Relaxed surfaces of Al4MgAs4Te (Cmc21)

Miller indices refer to the conventional cell with roughly a = 63.2 Å, b = 7.0 Å, c = 6.6 Å. A slab's termination, or an adsorbate's site, needn't be the most stable one. Unless it was free, the lattice is the bulk crystal's, which may come from another functional.

A (100) slab (24 Al, 24 As, 6 Mg and 6 Te atoms), relaxed in r2SCAN+rVV10 with the first 44 atoms held:
60
Lattice="6.6304 0 0 0 6.9843 0 0 0 43.3389" pbc="T T F"
As 0.841 2.287 12.063
Al 3.26 2.456 12.148
Al 6.576 4.529 12.148
As 4.156 4.698 12.063
Al 0.006 1.153 14.041
As 4.165 1.156 14.019
As 0.85 5.828 14.019
Al 3.321 5.832 14.041
As 0.845 2.334 16.025
Al 3.321 2.333 16.013
Al 0.006 4.651 16.013
As 4.16 4.65 16.025
Al 0.006 1.164 18.011
As 4.161 1.153 18
As 0.846 5.831 18
Al 3.321 5.821 18.011
As 0.846 2.34 19.996
Al 3.321 2.328 19.989
As 4.161 4.644 19.996
Al 0.006 4.657 19.989
Al 0.006 1.165 21.982
As 4.161 1.151 21.976
As 0.846 5.833 21.976
Al 3.321 5.819 21.982
As 0.846 2.341 23.969
Al 3.321 2.327 23.963
As 4.161 4.644 23.969
Al 0.006 4.657 23.963
As 4.161 1.152 25.949
As 0.846 5.832 25.949
Al 0.006 1.165 25.957
Al 3.321 5.82 25.957
As 0.846 2.339 27.946
Al 3.321 2.328 27.934
As 4.161 4.645 27.946
Al 0.006 4.656 27.934
Al 0.006 1.159 29.933
As 4.16 1.158 29.92
As 0.845 5.826 29.92
Al 3.321 5.825 29.933
As 0.85 2.336 31.926
Al 3.321 2.339 31.905
Al 0.006 4.645 31.905
As 4.165 4.648 31.926
Te 0.567 1.79 6.98
Te 3.883 5.194 6.98
Mg 3.021 2.703 7.58
Mg 6.336 4.281 7.58
Mg 0.248 1.286 9.734
Mg 3.563 5.699 9.734
Te 4.068 1.461 9.817
Te 0.752 5.524 9.817
Al 6.608 1.092 33.88
As 4.166 1.179 33.86
As 0.851 5.806 33.86
Al 3.293 5.893 33.88
Mg 3.136 2.526 35.747
Mg 6.451 4.458 35.747
Te 0.557 1.897 36.369
Te 3.872 5.087 36.369

A (310) slab (48 Al, 48 As, 12 Mg and 12 Te atoms), relaxed in r2SCAN+rVV10 with the first 48 atoms held:
120
Lattice="6.6304 0 0 0 33.3156 0 0 0 26.924" pbc="T T F"
As 4.161 10.652 11.148
Te 0.699 2.009 11.237
Al 0.006 10.667 11.154
Mg 0.046 32.567 11.201
Al 0.006 21.185 11.349
As 4.161 21.192 11.335
Mg 3.462 2.148 11.455
As 0.846 12.921 11.647
Al 3.321 12.91 11.637
Te 3.96 32.713 11.644
As 0.845 23.437 11.835
Al 3.321 23.449 11.831
Al 0.006 6.894 12.392
As 4.165 6.875 12.403
Al 0.006 17.415 12.599
As 4.161 17.417 12.584
Al 6.576 27.808 12.7
As 4.156 27.942 12.833
As 0.845 9.15 12.89
Al 3.321 9.137 12.893
Te 0.699 30.376 12.876
As 0.846 19.67 13.09
Al 3.321 19.673 13.076
Mg 3.462 30.394 13.134
Mg 0.147 2.921 13.79
Al 0.006 13.642 13.848
As 4.161 13.646 13.834
Te 4.014 2.94 14.048
Al 0.006 24.178 14.031
As 4.16 24.166 14.034
As 0.841 5.373 14.091
Al 3.26 5.507 14.224
As 0.846 15.899 14.34
Al 3.321 15.9 14.325
As 0.85 26.441 14.521
Al 3.321 26.421 14.531
Al 0.006 9.866 15.093
As 4.16 9.878 15.089
Te 0.645 0.602 15.28
Al 0.006 20.406 15.287
As 4.161 20.394 15.277
Mg 0.147 31.168 15.469
As 0.846 12.123 15.589
Al 3.321 12.131 15.575
Mg 3.362 0.749 15.723
Te 4.014 31.307 15.687
Al 3.321 22.649 15.77
As 0.846 22.663 15.776
Te 3.895 0.481 7.128
As 4.094 11.388 7.071
As 0.774 3.29 7.196
As 4.093 21.925 7.254
Mg 6.548 0.928 7.625
As 0.797 13.858 7.596
Al 6.337 11.743 7.819
As 0.799 24.386 7.758
Al 2.904 2.722 8.012
Al 6.338 22.279 7.994
Al 3.056 13.249 8.148
As 4.057 7.606 8.268
Al 3.054 23.785 8.331
As 4.053 18.149 8.44
Te 3.864 28.951 8.647
Te 0.66 31.718 8.627
As 0.884 9.918 8.941
Al 3.42 9.882 8.902
Al 6.293 7.823 8.989
Al 3.417 20.424 9.086
As 0.883 20.464 9.127
Mg 6.514 29.108 9.146
Mg 3.437 31.739 9.06
Al 6.283 18.381 9.173
Al 6.592 3.902 9.38
As 4.156 3.908 9.687
Al 0.023 14.414 9.854
As 4.161 14.483 9.929
Al 0.042 24.938 10.026
Al 3.345 6.211 10.137
As 4.173 25.024 10.101
As 0.845 6.084 10.198
Al 3.346 16.789 10.332
As 0.853 16.681 10.398
As 0.836 27.193 10.535
Al 3.279 27.273 10.641
Al 6.594 6.043 16.283
As 4.151 6.122 16.388
As 4.168 16.635 16.525
Al 0.03 16.526 16.592
As 4.16 27.232 16.726
As 0.858 8.291 16.823
Al 0.03 27.104 16.787
Al 3.358 8.378 16.898
As 0.846 18.833 16.995
Al 3.339 18.901 17.07
As 0.841 29.407 17.237
Al 3.277 29.414 17.543
Mg 3.199 4.208 17.778
Al 0.102 12.891 17.838
As 4.199 12.852 17.797
Al 2.968 14.934 17.751
Mg 0.122 1.577 17.864
Al 2.978 25.492 17.935
Al 0.104 23.433 18.022
As 4.199 23.398 17.983
Te 3.976 1.597 18.297
Te 0.549 4.365 18.277
As 0.738 15.166 18.484
Al 6.369 9.531 18.593
As 0.742 25.71 18.656
Al 6.371 20.066 18.776
Al 3.023 11.037 18.93
Al 6.219 30.594 18.912
Al 3.022 21.573 19.105
As 4.114 8.93 19.166
As 4.112 19.457 19.328
Mg 3.233 32.387 19.299
As 0.778 11.39 19.67
As 4.089 30.026 19.728
Te 0.58 32.835 19.796
As 0.779 21.927 19.853

A (110) slab (48 Al, 48 As, 12 Mg and 12 Te atoms), relaxed in r2SCAN+rVV10 with the first 52 atoms held:
120
Lattice="6.6304 0 0 0 31.8177 0 0 0 28.7293" pbc="T T F"
As 0.846 18.549 11.377
Al 3.321 18.555 11.363
Al 6.576 4.689 11.596
As 4.156 4.622 11.773
As 0.846 14.6 11.813
Al 3.321 14.605 11.799
As 0.846 10.648 12.248
Al 3.321 10.658 12.236
Mg 0.046 31.556 12.216
As 0.85 6.691 12.682
Al 3.321 6.713 12.683
Al 6.576 26.59 12.69
Te 3.96 31.607 12.68
Te 0.699 2.428 12.826
As 4.156 26.693 12.849
Mg 3.462 2.519 13.068
As 4.16 22.75 13.237
Al 0.006 22.762 13.236
Te 0.699 29.064 13.398
Al 0.006 18.811 13.678
As 4.161 18.802 13.667
Mg 3.462 29.029 13.654
Al 0.006 14.861 14.115
As 4.161 14.853 14.102
As 0.85 24.873 14.187
Al 3.321 24.852 14.193
Al 0.006 10.913 14.549
As 4.161 10.901 14.54
As 0.846 20.917 14.627
Al 3.321 20.904 14.618
As 4.165 6.945 14.98
Al 0.006 6.966 14.974
As 0.846 16.965 15.065
Al 3.321 16.957 15.052
Mg 0.147 2.789 15.513
As 0.846 13.016 15.501
Al 3.321 13.007 15.489
Te 4.014 2.753 15.77
As 0.845 9.068 15.93
Al 3.321 9.055 15.931
Mg 0.147 29.299 16.099
As 0.841 5.124 16.318
Te 4.014 29.389 16.342
Te 0.645 0.21 16.488
Al 3.26 5.228 16.477
Al 0.006 25.105 16.485
As 4.165 25.127 16.486
Al 0.006 21.16 16.931
As 4.161 21.17 16.92
Mg 3.362 0.261 16.951
Al 0.006 17.213 17.369
As 4.161 17.218 17.354
As 4.079 14.027 7.016
As 4.021 10.078 7.423
As 4.022 6.127 7.84
Al 6.317 14.248 7.832
As 0.778 16.366 8.041
Al 6.24 10.2 8.189
Al 3.031 15.63 8.438
Te 3.809 1.94 8.483
Al 3.396 12.18 8.505
Al 6.255 6.249 8.573
As 0.861 12.239 8.563
Al 3.401 8.244 8.933
Mg 6.446 2.034 8.98
As 0.863 8.292 8.997
Te 3.812 28.577 9.051
As 0.861 4.345 9.348
As 4.028 24.343 9.341
Al 3.343 4.418 9.46
Te 0.649 31.254 9.517
Mg 6.449 28.601 9.556
As 4.023 20.355 9.827
Mg 3.437 31.295 9.933
Al 6.262 24.403 10.075
Al 0.029 16.44 10.374
As 4.165 16.455 10.426
As 0.866 26.429 10.424
Al 6.264 20.456 10.528
Al 3.348 26.37 10.548
As 4.151 12.497 10.856
Al 6.628 12.497 10.895
As 0.878 22.498 10.917
Al 3.42 22.502 10.866
Al 6.618 8.545 11.326
As 4.144 8.552 11.292
As 0.821 27.216 17.438
Al 3.249 27.136 17.57
As 4.194 13.266 17.809
Al 3.309 23.276 17.845
Al 0.104 13.279 17.861
As 0.831 23.272 17.881
Al 2.947 15.31 18.203
Al 0.104 9.305 18.299
As 4.193 9.323 18.25
As 0.85 19.313 18.306
Al 3.344 19.328 18.358
Al 0.032 5.443 18.619
Al 2.933 11.359 18.614
As 4.18 5.39 18.743
As 0.707 15.419 18.908
Al 2.946 7.417 19.092
Mg 0.118 0.521 19.237
As 0.711 11.434 19.366
Te 3.96 0.564 19.65
Mg 3.132 3.217 19.61
Al 0.01 27.419 19.744
As 0.712 7.468 19.826
As 4.161 27.48 19.825
Te 0.495 3.238 20.117
As 4.171 23.53 20.179
Al 0.075 23.607 20.238
Mg 3.117 29.79 20.205
Al 6.343 20.145 20.291
Al 2.932 25.573 20.603
As 4.094 19.4 20.69
Te 0.483 29.894 20.717
Al 3.002 21.518 20.902
As 0.702 25.704 21.354
As 0.763 21.748 21.714

A (510) slab (48 Al, 48 As, 12 Mg and 12 Te atoms), relaxed in r2SCAN+rVV10 with the first 40 atoms held:
120
Lattice="6.6304 0 0 0 36.1255 0 0 0 25.5468" pbc="T T F"
Al 6.576 6.556 11.27
Te 0.645 0.926 11.393
As 4.156 6.563 11.459
As 0.85 8.822 11.503
Al 3.321 8.842 11.496
Al 0.006 13.438 11.605
As 4.161 13.423 11.601
As 0.846 15.744 11.675
Al 3.321 15.732 11.668
Mg 3.362 1.151 11.801
Al 0.006 20.337 11.786
As 4.161 20.336 11.771
Al 3.321 22.644 11.84
As 0.846 22.643 11.855
Al 0.006 27.248 11.952
As 4.16 27.236 11.958
Al 3.321 29.545 12.033
As 0.85 29.562 12.019
Mg 0.147 34.383 12.083
Te 4.014 34.559 12.272
Te 0.699 4.942 13.274
Mg 3.462 5.119 13.463
As 4.165 9.939 13.528
Al 0.006 9.957 13.514
As 0.845 12.265 13.589
Al 3.321 12.254 13.594
Mg 0.046 2.225 13.745
Al 0.006 16.857 13.707
As 4.161 16.858 13.692
As 0.846 19.165 13.776
Al 3.321 19.165 13.761
Al 0.006 23.77 13.879
As 4.161 23.757 13.872
As 0.846 26.079 13.946
Al 3.321 26.064 13.942
As 4.165 30.68 14.044
Al 0.006 30.659 14.051
As 0.841 32.938 14.088
Te 3.96 2.45 14.154
Al 3.26 32.946 14.277
Te 0.587 1.443 6.888
As 4.11 6.466 7.276
As 0.794 9.033 7.319
As 4.111 13.424 7.426
As 0.796 15.946 7.504
Te 3.919 34.596 7.456
As 4.109 20.322 7.6
As 0.794 22.854 7.673
As 4.101 27.14 7.745
Mg 3.106 1.032 7.756
As 0.817 29.629 7.8
Al 6.386 6.954 7.905
Al 3.05 8.514 7.965
Mg 6.509 35.152 7.96
Al 6.369 13.887 8.101
Al 3.058 15.449 8.139
Al 6.367 20.795 8.272
Al 3.054 22.347 8.311
Al 6.364 27.595 8.407
Al 3.079 29.17 8.494
Mg 0.134 2.805 9.25
As 0.84 5.334 9.332
Al 3.294 5.555 9.397
Al 0.029 9.975 9.453
As 4.164 10.042 9.503
Al 3.346 12.373 9.505
Te 3.986 2.895 9.627
As 0.852 12.303 9.575
Al 0.033 16.893 9.636
As 4.17 16.951 9.691
Al 3.345 19.279 9.684
Te 0.711 33.118 9.7
As 0.852 19.22 9.75
Al 0.035 23.777 9.816
Mg 3.509 33.22 9.827
As 4.173 23.842 9.865
As 0.857 26.093 9.945
Al 3.35 26.163 9.866
Al 6.599 30.538 9.903
As 4.153 30.708 10.019
As 0.838 8.794 15.528
Al 3.284 8.963 15.644
As 4.172 13.408 15.602
Mg 0.193 6.282 15.72
Al 0.035 13.338 15.681
As 0.858 15.659 15.681
Al 3.35 15.724 15.731
Te 4.027 6.383 15.847
As 4.167 20.281 15.797
Te 0.671 0.481 15.92
Al 0.03 20.223 15.863
As 0.854 22.55 15.856
Al 3.349 22.608 15.911
Al 0.031 27.128 16.042
As 4.167 27.198 15.972
As 0.849 29.459 16.044
Al 3.344 29.526 16.094
Al 6.609 33.946 16.15
As 4.155 34.167 16.215
Mg 3.449 0.571 16.296
Al 6.395 10.332 17.052
Al 3.049 11.906 17.139
Al 6.369 17.154 17.236
Al 3.052 18.707 17.275
Al 6.373 24.053 17.407
Al 3.053 25.615 17.446
Mg 3.194 4.349 17.587
Al 6.365 30.987 17.582
Al 3.071 32.547 17.642
As 4.132 9.872 17.747
Mg 6.421 2.344 17.791
As 0.786 12.361 17.801
As 4.109 16.647 17.874
As 0.794 19.179 17.947
As 4.111 23.555 18.043
Te 0.604 4.905 18.091
As 0.795 26.077 18.121
As 4.109 30.468 18.228
As 0.795 33.035 18.271
Te 3.902 1.933 18.658
